Relaxed structures from a DFT study of Cl at the Σ5 (310)[001] symmetric tilt grain boundary in fcc Cu

They can include metastable forms and reference structures, such as a clean host or a free molecule. Learned potentials proposed many of the starting structures, and made any amorphous part.

A slab (ClCu159), relaxed in r2SCAN with the first 24 atoms held:
160
Lattice="7.1513 5.6536 0 -7.1513 5.6536 0 0 0 35.08" pbc="T T F"
Cu -0.896 1.426 16.55
Cu -4.472 7.081 16.55
Cu -0.896 7.08 16.55
Cu 2.679 7.08 16.55
Cu -2.684 3.153 16.962
Cu 0.891 3.153 16.962
Cu -2.684 8.807 16.962
Cu 0.891 8.807 16.962
Cu 0.891 0.918 18.105
Cu -4.472 4.739 18.09
Cu -0.896 4.739 18.09
Cu 2.679 4.74 18.09
Cu -2.684 6.572 18.105
Cu 0.891 6.572 18.105
Cu 4.467 6.572 18.105
Cu -0.896 10.393 18.09
Cu -2.684 3.146 19.253
Cu 0.891 3.147 19.253
Cu -2.684 8.8 19.253
Cu 0.891 8.8 19.253
Cu -0.896 1.416 19.671
Cu -4.472 7.071 19.671
Cu -0.896 7.07 19.671
Cu 2.679 7.07 19.671
Cl -0.895 6.667 5.187
Cu -0.889 4.761 6.445
Cu -4.482 4.848 6.496
Cu 2.7 4.849 6.497
Cu -0.891 10.575 6.498
Cu -2.688 6.542 6.932
Cu 0.907 6.541 6.934
Cu 0.915 0.883 7.005
Cu 4.455 6.536 7.005
Cu -0.891 2.554 7.491
Cu 2.693 2.567 7.49
Cu 2.677 8.22 7.49
Cu -0.891 8.262 7.487
Cu -2.675 4.223 8.019
Cu 0.894 4.223 8.02
Cu 4.474 4.243 8.025
Cu 0.896 9.896 8.025
Cu -4.432 5.982 8.615
Cu -0.891 5.958 8.641
Cu 2.651 5.981 8.616
Cu 6.26 5.988 8.643
Cu 0.908 2.017 9.203
Cu -2.665 7.668 9.174
Cu 0.882 7.668 9.174
Cu 4.461 7.671 9.202
Cu -0.892 9.362 9.746
Cu -4.471 3.708 9.755
Cu -0.892 3.702 9.75
Cu 2.687 3.708 9.755
Cu -6.243 5.396 10.309
Cu -2.68 5.388 10.317
Cu 0.895 5.389 10.318
Cu 4.46 5.396 10.31
Cu -0.892 1.436 10.882
Cu -4.459 7.088 10.882
Cu -0.892 7.089 10.887
Cu 2.675 7.088 10.882
Cu -2.679 8.784 11.449
Cu 0.893 8.784 11.449
Cu -2.682 3.131 11.451
Cu 0.897 3.131 11.452
Cu -4.47 4.827 12.021
Cu -0.893 4.825 12.016
Cu 2.685 4.827 12.02
Cu -0.893 10.483 12.004
Cu 0.895 0.864 12.579
Cu -2.679 6.516 12.579
Cu 0.893 6.515 12.579
Cu 4.47 6.518 12.578
Cu -0.894 2.56 13.144
Cu 2.683 2.563 13.142
Cu -0.893 8.22 13.144
Cu 2.682 8.216 13.142
Cu -2.682 4.259 13.718
Cu 0.893 4.259 13.718
Cu 4.471 4.261 13.715
Cu 0.891 9.915 13.715
Cu -4.47 5.954 14.284
Cu -0.895 5.955 14.283
Cu 2.679 5.954 14.284
Cu 6.256 5.952 14.283
Cu 0.892 1.976 14.825
Cu -2.684 7.632 14.823
Cu 0.892 7.632 14.823
Cu 4.467 7.63 14.826
Cu -4.472 3.718 15.403
Cu -0.896 3.718 15.403
Cu 2.68 3.718 15.403
Cu -0.896 9.371 15.406
Cu -6.258 5.379 16.005
Cu -2.683 5.379 16.005
Cu 0.892 5.379 16.005
Cu 4.467 5.379 16.005
Cu -6.261 5.373 20.201
Cu -2.687 5.373 20.199
Cu 0.894 5.373 20.199
Cu 4.467 5.373 20.199
Cu -4.473 3.713 20.802
Cu -0.897 3.715 20.8
Cu 2.68 3.713 20.803
Cu -0.896 9.364 20.807
Cu 0.892 1.971 21.394
Cu -2.683 7.624 21.392
Cu 0.893 7.624 21.392
Cu 4.468 7.624 21.393
Cu -4.471 5.946 21.933
Cu -0.894 5.945 21.928
Cu 2.683 5.945 21.934
Cu 6.257 5.944 21.933
Cu -2.684 4.259 22.487
Cu 0.895 4.258 22.487
Cu 4.471 4.256 22.492
Cu 0.893 9.909 22.491
Cu -0.894 2.565 23.063
Cu 2.683 2.561 23.068
Cu -0.894 8.21 23.072
Cu 2.68 8.215 23.068
Cu 0.892 0.86 23.638
Cu -2.681 6.516 23.637
Cu 0.891 6.516 23.636
Cu 4.469 6.514 23.638
Cu -4.472 4.824 24.2
Cu -0.895 4.828 24.193
Cu 2.682 4.825 24.199
Cu -0.895 10.47 24.201
Cu -2.685 3.133 24.759
Cu 0.895 3.134 24.76
Cu -2.676 8.781 24.768
Cu 0.886 8.782 24.768
Cu -0.894 1.443 25.319
Cu -4.471 7.097 25.331
Cu -0.895 7.106 25.348
Cu 2.682 7.097 25.331
Cu -6.266 5.407 25.891
Cu -2.684 5.421 25.891
Cu 0.895 5.421 25.892
Cu 4.477 5.407 25.891
Cu -4.469 3.713 26.441
Cu -0.893 3.702 26.433
Cu 2.683 3.714 26.441
Cu -0.893 9.332 26.509
Cu 0.89 1.955 27.055
Cu -2.65 7.634 27.075
Cu 0.864 7.635 27.075
Cu 4.477 7.609 27.055
Cu -0.893 5.931 27.559
Cu 6.258 5.94 27.59
Cu -4.447 5.961 27.6
Cu 2.66 5.961 27.601
Cu -2.672 4.257 28.073
Cu 0.887 4.257 28.073
Cu 4.452 4.277 28.058
Cu 0.914 9.931 28.058
Cu -0.892 2.596 28.576
Cu 2.667 2.607 28.564
Cu 2.699 8.26 28.564
